Relaxed structures from a DFT study of MoCl5 adsorbed on bare monoclinic WO3(001)

They can include metastable forms and reference structures, such as a clean host or a free molecule. Learned potentials proposed many of the starting structures, and made any amorphous part.

A slab (Cl5MoO96W32, net moment 1 μB), relaxed in r2SCAN+rVV10 with the first 64 atoms held:
134
Lattice="10.4162 0 0 -0.0416 10.4161 0 0 0 37" pbc="T T F"
O 4.424 1.112 5
O 9.318 1.441 5.007
O 9.612 6.32 5
O 4.089 6.649 5.007
W 4.149 1.048 6.661
W 9.277 1.123 6.662
O 8.126 4.812 6.746
O 2.88 4.854 6.699
W 4.048 6.331 6.662
W 9.336 6.256 6.661
O 2.897 10.02 6.746
O 8.067 10.062 6.699
O 2.665 2.281 6.782
O 5.561 5.127 6.781
O 7.852 7.489 6.782
O 0.332 10.335 6.781
O 7.856 2.3 7.171
O 0.109 2.528 7.24
O 5.28 2.561 7.194
O 0.368 5.108 7.168
O 2.628 7.508 7.171
O 5.297 7.737 7.24
O 0.051 7.769 7.194
O 5.555 10.316 7.168
W 1.564 3.659 7.407
W 6.673 3.763 7.408
W 6.751 8.867 7.407
W 1.444 8.971 7.408
O 9.296 0.739 8.964
O 3.805 1.02 8.976
O 4.067 5.947 8.964
O 8.992 6.228 8.976
O 1.916 3.687 9.095
O 6.723 4.072 9.104
O 7.103 8.895 9.095
O 1.494 9.28 9.104
W 4.215 0.994 10.665
W 9.344 1.102 10.664
O 0.459 2.131 10.727
O 5.624 2.179 10.667
O 8.207 2.538 10.728
O 0.05 4.708 10.725
W 9.402 6.202 10.665
W 4.115 6.31 10.664
O 5.646 7.339 10.727
O 0.395 7.387 10.667
O 2.978 7.746 10.728
O 5.237 9.916 10.725
O 3.039 2.491 11.233
O 5.211 4.751 11.222
O 2.626 5.152 11.223
O 8.226 7.699 11.233
O -0.018 9.959 11.222
O 7.813 10.36 11.223
W 1.601 3.622 11.293
W 6.707 3.693 11.293
O 7.883 5.107 11.284
W 6.788 8.83 11.293
W 1.478 8.902 11.293
O 2.654 10.315 11.284
O 4.554 1.029 12.857
O 9.432 1.367 12.868
O 9.741 6.237 12.857
O 4.203 6.575 12.868
O 6.738 3.249 12.975
O 1.203 3.586 12.987
O 1.508 8.467 12.982
O 6.394 8.787 12.987
W 4.158 0.983 14.55
W 4.241 6.123 14.548
O 8.257 9.919 14.544
W 9.459 0.919 14.55
O 2.72 2.121 14.605
O 3.075 4.713 14.551
O 8.331 4.665 14.611
O 5.752 5.089 14.607
W 9.35 6.181 14.563
O 7.923 7.332 14.645
O 3.097 9.874 14.604
O 0.517 10.297 14.634
O 7.962 2.082 15.107
O 5.288 2.497 15.116
O 0.506 5.126 15.108
O 2.738 7.294 15.108
O 0.078 7.707 15.128
O 5.684 10.336 15.089
O 0.127 2.446 15.178
W 6.817 3.512 15.17
W 1.545 3.607 15.172
O 5.32 7.651 15.18
W 1.597 8.72 15.167
W 6.729 8.824 15.176
O 9.418 0.557 16.719
O 3.87 0.906 16.73
O 4.231 5.754 16.725
O 9.092 6.104 16.774
O 1.976 3.567 16.855
O 6.864 3.892 16.864
O 7.117 8.841 16.868
O 1.679 9.097 16.884
W 9.464 0.876 18.415
W 4.243 0.967 18.416
W 4.262 6.066 18.423
O 5.686 2.083 18.544
W 9.452 6.164 18.479
O 0.489 7.289 18.476
O 8.333 2.344 18.623
O 0.172 4.646 18.609
O 3.106 7.547 18.634
O 0.501 1.999 18.663
O 5.672 7.248 18.656
O 5.343 9.917 18.72
O 8.3 7.582 18.966
W 1.668 8.755 19.036
O 0.14 9.865 18.983
O 3.134 2.326 19.054
O 5.356 4.684 19.066
O 2.804 5.014 19.061
O 8.035 4.982 19.088
O 2.828 10.192 19.118
O 8.003 10.243 19.117
W 1.619 3.541 19.156
W 6.895 3.537 19.158
W 6.822 8.752 19.18
O 1.554 8.376 20.733
O 6.876 3.179 20.807
O 1.352 3.488 20.819
O 6.573 8.651 20.844
Cl 9.805 6.082 21.191
Cl 9.592 9.188 22.105
Cl 2.473 6.143 22.253
Mo 0.774 7.626 22.535
Cl 2.06 9.078 23.716
Cl 10.266 6.741 24.38

A slab (Cl5MoO96W32, net moment 1 μB), relaxed in r2SCAN+rVV10 with the first 64 atoms held:
134
Lattice="10.4162 0 0 -0.0416 10.4161 0 0 0 37" pbc="T T F"
O 4.424 1.112 5
O 9.318 1.441 5.007
O 9.612 6.32 5
O 4.089 6.649 5.007
W 4.149 1.048 6.661
W 9.277 1.123 6.662
O 8.126 4.812 6.746
O 2.88 4.854 6.699
W 4.048 6.331 6.662
W 9.336 6.256 6.661
O 2.897 10.02 6.746
O 8.067 10.062 6.699
O 2.665 2.281 6.782
O 5.561 5.127 6.781
O 7.852 7.489 6.782
O 0.332 10.335 6.781
O 7.856 2.3 7.171
O 0.109 2.528 7.24
O 5.28 2.561 7.194
O 0.368 5.108 7.168
O 2.628 7.508 7.171
O 5.297 7.737 7.24
O 0.051 7.769 7.194
O 5.555 10.316 7.168
W 1.564 3.659 7.407
W 6.673 3.763 7.408
W 6.751 8.867 7.407
W 1.444 8.971 7.408
O 9.296 0.739 8.964
O 3.805 1.02 8.976
O 4.067 5.947 8.964
O 8.992 6.228 8.976
O 1.916 3.687 9.095
O 6.723 4.072 9.104
O 7.103 8.895 9.095
O 1.494 9.28 9.104
W 4.215 0.994 10.665
W 9.344 1.102 10.664
O 0.459 2.131 10.727
O 5.624 2.179 10.667
O 8.207 2.538 10.728
O 0.05 4.708 10.725
W 9.402 6.202 10.665
W 4.115 6.31 10.664
O 5.646 7.339 10.727
O 0.395 7.387 10.667
O 2.978 7.746 10.728
O 5.237 9.916 10.725
O 3.039 2.491 11.233
O 5.211 4.751 11.222
O 2.626 5.152 11.223
O 8.226 7.699 11.233
O -0.018 9.959 11.222
O 7.813 10.36 11.223
W 1.601 3.622 11.293
W 6.707 3.693 11.293
O 7.883 5.107 11.284
W 6.788 8.83 11.293
W 1.478 8.902 11.293
O 2.654 10.315 11.284
O 4.554 1.029 12.857
O 9.432 1.367 12.868
O 9.741 6.237 12.857
O 4.203 6.575 12.868
O 6.735 3.254 12.976
O 1.21 3.59 12.993
O 1.498 8.466 12.977
O 6.387 8.799 12.987
W 4.149 0.98 14.549
O 3.073 4.709 14.549
W 9.334 6.199 14.55
W 9.45 0.928 14.562
O 2.72 2.127 14.621
O 8.323 4.674 14.617
O 5.742 5.091 14.615
W 4.229 6.135 14.55
O 7.903 7.337 14.6
O 3.088 9.873 14.596
O 8.252 9.929 14.553
O 0.505 10.302 14.655
O 7.964 2.098 15.108
O 5.289 2.491 15.119
O 0.498 5.131 15.105
O 2.727 7.286 15.086
O 0.058 7.704 15.124
O 5.676 10.335 15.111
O 0.138 2.459 15.18
W 6.804 3.521 15.174
W 1.54 3.627 15.164
O 5.312 7.656 15.177
W 1.585 8.722 15.177
W 6.725 8.828 15.171
O 3.845 0.887 16.726
O 4.206 5.778 16.723
O 9.038 6.138 16.74
O 9.415 0.606 16.765
O 1.962 3.625 16.872
O 6.842 3.902 16.87
O 7.154 8.792 16.852
O 1.683 9.057 16.877
W 4.214 0.89 18.412
W 4.296 6.099 18.418
W 9.39 6.128 18.43
W 9.515 0.906 18.479
O 0.525 2.066 18.519
O 5.633 2.067 18.602
O 8.296 2.372 18.605
O 0.144 4.673 18.622
O 0.443 7.249 18.629
O 5.705 7.252 18.595
O 5.336 9.88 18.622
O 3.117 7.543 18.724
O 3.111 2.353 19
W 1.68 3.564 19.033
O 0.15 9.869 18.965
O 7.967 10.236 19.039
O 5.338 4.699 19.062
O 2.79 5.043 19.064
O 8.028 4.997 19.122
O 8.321 7.555 19.068
O 2.818 10.198 19.143
W 6.874 3.49 19.151
W 1.642 8.701 19.181
W 6.856 8.766 19.161
O 1.333 3.425 20.735
O 6.841 3.17 20.806
O 1.576 8.43 20.843
O 6.532 8.712 20.816
Cl 9.48 1.223 21.196
Cl 9.471 4.363 22.139
Cl 2.133 1.096 22.201
Mo 0.542 2.685 22.535
Cl 1.954 4.01 23.72
Cl 9.984 1.856 24.379

A slab (Cl5MoO96W32, net moment 1 μB), relaxed in r2SCAN+rVV10 with the first 64 atoms held:
134
Lattice="10.4162 0 0 -0.0416 10.4161 0 0 0 37" pbc="T T F"
O 4.424 1.112 5
O 9.318 1.441 5.007
O 9.612 6.32 5
O 4.089 6.649 5.007
W 4.149 1.048 6.661
W 9.277 1.123 6.662
O 8.126 4.812 6.746
O 2.88 4.854 6.699
W 4.048 6.331 6.662
W 9.336 6.256 6.661
O 2.897 10.02 6.746
O 8.067 10.062 6.699
O 2.665 2.281 6.782
O 5.561 5.127 6.781
O 7.852 7.489 6.782
O 0.332 10.335 6.781
O 7.856 2.3 7.171
O 0.109 2.528 7.24
O 5.28 2.561 7.194
O 0.368 5.108 7.168
O 2.628 7.508 7.171
O 5.297 7.737 7.24
O 0.051 7.769 7.194
O 5.555 10.316 7.168
W 1.564 3.659 7.407
W 6.673 3.763 7.408
W 6.751 8.867 7.407
W 1.444 8.971 7.408
O 9.296 0.739 8.964
O 3.805 1.02 8.976
O 4.067 5.947 8.964
O 8.992 6.228 8.976
O 1.916 3.687 9.095
O 6.723 4.072 9.104
O 7.103 8.895 9.095
O 1.494 9.28 9.104
W 4.215 0.994 10.665
W 9.344 1.102 10.664
O 0.459 2.131 10.727
O 5.624 2.179 10.667
O 8.207 2.538 10.728
O 0.05 4.708 10.725
W 9.402 6.202 10.665
W 4.115 6.31 10.664
O 5.646 7.339 10.727
O 0.395 7.387 10.667
O 2.978 7.746 10.728
O 5.237 9.916 10.725
O 3.039 2.491 11.233
O 5.211 4.751 11.222
O 2.626 5.152 11.223
O 8.226 7.699 11.233
O -0.018 9.959 11.222
O 7.813 10.36 11.223
W 1.601 3.622 11.293
W 6.707 3.693 11.293
O 7.883 5.107 11.284
W 6.788 8.83 11.293
W 1.478 8.902 11.293
O 2.654 10.315 11.284
O 4.554 1.029 12.857
O 9.432 1.367 12.868
O 9.741 6.237 12.857
O 4.203 6.575 12.868
O 6.731 3.258 12.976
O 1.204 3.584 12.987
O 1.511 8.467 12.977
O 6.397 8.796 12.993
O 3.069 4.712 14.536
W 9.345 6.187 14.55
W 9.459 0.925 14.551
W 4.162 0.989 14.563
O 2.727 2.124 14.625
O 8.323 4.664 14.596
O 5.738 5.095 14.644
W 4.22 6.129 14.551
O 7.904 7.326 14.609
O 3.103 9.883 14.643
O 8.265 9.916 14.557
O 0.517 10.302 14.624
O 7.963 2.085 15.093
O 5.299 2.496 15.123
O 0.498 5.129 15.101
O 2.73 7.295 15.098
O 0.056 7.703 15.107
O 5.699 10.331 15.111
O 0.134 2.45 15.181
W 6.821 3.521 15.179
W 1.544 3.617 15.176
O 5.315 7.662 15.175
W 1.58 8.727 15.174
W 6.729 8.816 15.16
O 9.437 0.598 16.717
O 4.17 5.784 16.731
O 9.047 6.094 16.724
O 3.912 0.942 16.789
O 1.975 3.621 16.859
O 6.904 3.881 16.877
O 7.157 8.769 16.864
O 1.606 9.069 16.876
W 9.513 0.914 18.413
W 4.245 6.096 18.428
W 9.419 6.077 18.411
W 4.261 0.887 18.494
O 5.352 9.838 18.531
O 0.524 2.051 18.582
O 5.706 2.076 18.593
O 0.17 4.674 18.624
O 5.68 7.24 18.616
O 0.404 7.278 18.615
O 3.078 7.55 18.693
O 8.351 2.352 18.753
O 3.135 2.361 19.043
O 5.352 4.698 19.031
O 8.307 7.544 19.034
W 6.887 8.742 19.028
O 2.766 10.186 19.048
O 7.96 10.241 18.979
O 2.802 5.047 19.125
O 8.048 5.002 19.139
O 0.088 9.918 19.063
W 1.698 3.529 19.172
W 6.853 3.508 19.187
W 1.612 8.72 19.164
O 6.553 8.792 20.738
O 1.342 3.451 20.82
O 1.563 8.445 20.827
O 6.798 3.26 20.851
Cl 4.618 0.85 21.225
Cl 7.743 0.581 22.15
Cl 4.228 8.162 22.234
Mo 5.913 9.651 22.551
Cl 7.159 8.163 23.732
Cl 5.181 0.243 24.401

A slab (Cl5MoO96W32, net moment 1 μB), relaxed in r2SCAN+rVV10 with the first 64 atoms held:
134
Lattice="10.4162 0 0 -0.0416 10.4161 0 0 0 37" pbc="T T F"
O 4.424 1.112 5
O 9.318 1.441 5.007
O 9.612 6.32 5
O 4.089 6.649 5.007
W 4.149 1.048 6.661
W 9.277 1.123 6.662
O 8.126 4.812 6.746
O 2.88 4.854 6.699
W 4.048 6.331 6.662
W 9.336 6.256 6.661
O 2.897 10.02 6.746
O 8.067 10.062 6.699
O 2.665 2.281 6.782
O 5.561 5.127 6.781
O 7.852 7.489 6.782
O 0.332 10.335 6.781
O 7.856 2.3 7.171
O 0.109 2.528 7.24
O 5.28 2.561 7.194
O 0.368 5.108 7.168
O 2.628 7.508 7.171
O 5.297 7.737 7.24
O 0.051 7.769 7.194
O 5.555 10.316 7.168
W 1.564 3.659 7.407
W 6.673 3.763 7.408
W 6.751 8.867 7.407
W 1.444 8.971 7.408
O 9.296 0.739 8.964
O 3.805 1.02 8.976
O 4.067 5.947 8.964
O 8.992 6.228 8.976
O 1.916 3.687 9.095
O 6.723 4.072 9.104
O 7.103 8.895 9.095
O 1.494 9.28 9.104
W 4.215 0.994 10.665
W 9.344 1.102 10.664
O 0.459 2.131 10.727
O 5.624 2.179 10.667
O 8.207 2.538 10.728
O 0.05 4.708 10.725
W 9.402 6.202 10.665
W 4.115 6.31 10.664
O 5.646 7.339 10.727
O 0.395 7.387 10.667
O 2.978 7.746 10.728
O 5.237 9.916 10.725
O 3.039 2.491 11.233
O 5.211 4.751 11.222
O 2.626 5.152 11.223
O 8.226 7.699 11.233
O -0.018 9.959 11.222
O 7.813 10.36 11.223
W 1.601 3.622 11.293
W 6.707 3.693 11.293
O 7.883 5.107 11.284
W 6.788 8.83 11.293
W 1.478 8.902 11.293
O 2.654 10.315 11.284
O 4.554 1.029 12.857
O 9.432 1.367 12.868
O 9.741 6.237 12.857
O 4.203 6.575 12.868
O 6.727 3.264 12.976
O 1.211 3.592 12.985
O 1.494 8.481 12.989
O 6.401 8.79 12.988
W 4.242 6.122 14.546
W 9.457 0.942 14.568
W 4.158 0.994 14.552
O 2.709 2.119 14.627
O 3.098 4.689 14.56
O 8.34 4.662 14.607
O 5.769 5.107 14.644
W 9.349 6.175 14.567
O 3.106 9.876 14.592
O 8.275 9.919 14.6
O 7.918 7.328 14.668
O 0.521 10.315 14.693
O 2.706 7.265 15.028
O 7.938 2.082 15.054
O 0.116 2.485 15.146
O 5.278 2.522 15.122
O 0.528 5.155 15.084
O 0.07 7.729 15.137
O 5.285 7.671 15.136
W 1.6 8.711 15.115
O 5.689 10.358 15.06
W 6.815 3.517 15.183
W 1.549 3.624 15.183
W 6.713 8.83 15.158
O 3.908 0.941 16.742
O 4.175 5.817 16.732
O 9.39 0.772 16.77
O 9.132 6.056 16.782
O 1.929 3.597 16.875
O 6.928 3.853 16.882
O 6.986 8.822 16.863
O 1.814 9.023 16.851
W 4.244 1.045 18.437
O 0.54 7.235 18.446
W 9.473 0.828 18.513
W 4.252 5.987 18.452
W 9.412 6.23 18.499
O 5.747 2.062 18.567
O 0.112 9.737 18.637
O 0.543 1.984 18.729
O 8.4 2.386 18.843
O 0.122 4.66 18.771
O 5.626 7.229 18.75
O 3.123 7.571 18.783
O 8.27 7.653 18.797
W 1.712 8.756 18.873
O 5.23 9.919 18.854
O 7.871 10.258 18.883
O 5.351 4.633 18.968
O 2.731 10.258 19.04
O 3.168 2.389 19.07
O 2.776 5.04 19.08
O 8.004 5.049 19.144
W 1.536 3.539 19.222
W 6.971 3.523 19.214
W 6.736 8.771 19.154
O 1.365 8.602 20.681
O 6.725 8.688 20.84
O 6.795 3.269 20.871
O 1.376 3.485 20.896
Cl 9.712 0.363 21.142
Cl 9.679 6.64 21.146
Mo 0.371 8.662 22.278
Cl 1.641 10.26 23.249
Cl 1.523 7.074 23.388
Cl 8.957 8.732 23.547

A slab (Cl5MoO96W32, net moment 1 μB), relaxed in r2SCAN+rVV10 with the first 64 atoms held:
134
Lattice="10.4162 0 0 -0.0416 10.4161 0 0 0 37" pbc="T T F"
O 4.424 1.112 5
O 9.318 1.441 5.007
O 9.612 6.32 5
O 4.089 6.649 5.007
W 4.149 1.048 6.661
W 9.277 1.123 6.662
O 8.126 4.812 6.746
O 2.88 4.854 6.699
W 4.048 6.331 6.662
W 9.336 6.256 6.661
O 2.897 10.02 6.746
O 8.067 10.062 6.699
O 2.665 2.281 6.782
O 5.561 5.127 6.781
O 7.852 7.489 6.782
O 0.332 10.335 6.781
O 7.856 2.3 7.171
O 0.109 2.528 7.24
O 5.28 2.561 7.194
O 0.368 5.108 7.168
O 2.628 7.508 7.171
O 5.297 7.737 7.24
O 0.051 7.769 7.194
O 5.555 10.316 7.168
W 1.564 3.659 7.407
W 6.673 3.763 7.408
W 6.751 8.867 7.407
W 1.444 8.971 7.408
O 9.296 0.739 8.964
O 3.805 1.02 8.976
O 4.067 5.947 8.964
O 8.992 6.228 8.976
O 1.916 3.687 9.095
O 6.723 4.072 9.104
O 7.103 8.895 9.095
O 1.494 9.28 9.104
W 4.215 0.994 10.665
W 9.344 1.102 10.664
O 0.459 2.131 10.727
O 5.624 2.179 10.667
O 8.207 2.538 10.728
O 0.05 4.708 10.725
W 9.402 6.202 10.665
W 4.115 6.31 10.664
O 5.646 7.339 10.727
O 0.395 7.387 10.667
O 2.978 7.746 10.728
O 5.237 9.916 10.725
O 3.039 2.491 11.233
O 5.211 4.751 11.222
O 2.626 5.152 11.223
O 8.226 7.699 11.233
O -0.018 9.959 11.222
O 7.813 10.36 11.223
W 1.601 3.622 11.293
W 6.707 3.693 11.293
O 7.883 5.107 11.284
W 6.788 8.83 11.293
W 1.478 8.902 11.293
O 2.654 10.315 11.284
O 4.554 1.029 12.857
O 9.432 1.367 12.868
O 9.741 6.237 12.857
O 4.203 6.575 12.868
O 6.738 3.246 12.974
O 1.215 3.589 13
O 1.51 8.462 12.977
O 6.373 8.801 12.985
W 9.45 0.905 14.546
W 4.239 6.126 14.549
W 9.32 6.206 14.544
O 8.251 9.914 14.516
W 4.161 0.988 14.562
O 2.726 2.126 14.632
O 3.069 4.709 14.56
O 8.329 4.66 14.593
O 5.746 5.085 14.605
O 7.888 7.331 14.56
O 3.098 9.882 14.63
O 0.51 10.293 14.625
O 7.97 2.079 15.112
O 5.299 2.494 15.12
W 1.528 3.62 15.145
O 0.493 5.118 15.114
O 2.735 7.285 15.098
O 0.057 7.695 15.11
O 5.684 10.336 15.123
O 0.137 2.449 15.168
W 6.826 3.515 15.172
O 5.316 7.651 15.19
W 1.591 8.715 15.168
W 6.724 8.825 15.162
O 9.429 0.548 16.712
O 4.233 5.754 16.715
O 8.973 6.148 16.689
O 3.896 0.924 16.805
O 7.211 8.796 16.829
O 1.937 3.584 16.878
O 6.877 3.907 16.863
O 1.645 9.063 16.868
W 9.479 0.868 18.41
W 4.316 6.111 18.404
W 9.377 6.119 18.369
W 4.256 0.858 18.509
O 0.163 4.686 18.499
O 0.438 7.261 18.539
O 5.739 7.26 18.548
O 0.485 2.065 18.61
O 5.654 2.123 18.591
O 5.414 9.877 18.563
O 8.322 2.336 18.652
O 3.129 7.519 18.707
W 1.675 3.555 18.936
O 3.049 2.369 18.995
O 2.792 5.005 18.99
O 0.148 9.914 19.026
O 5.37 4.738 19.108
O 8.074 4.989 19.103
O 8.352 7.554 19.057
W 1.613 8.671 19.147
O 2.818 10.14 19.084
O 8.015 10.242 19.106
W 6.866 3.491 19.171
W 6.877 8.74 19.154
O 6.896 3.209 20.83
O 1.536 8.337 20.797
O 6.533 8.666 20.801
Cl 4.723 1.018 21.147
Cl 1.174 3.634 21.134
O 1.753 0.594 21.729
Mo 2.982 0.434 22.824
Cl 3.95 8.819 22.825
Cl 3.578 2.424 23.74
Cl 1.759 10.304 24.688
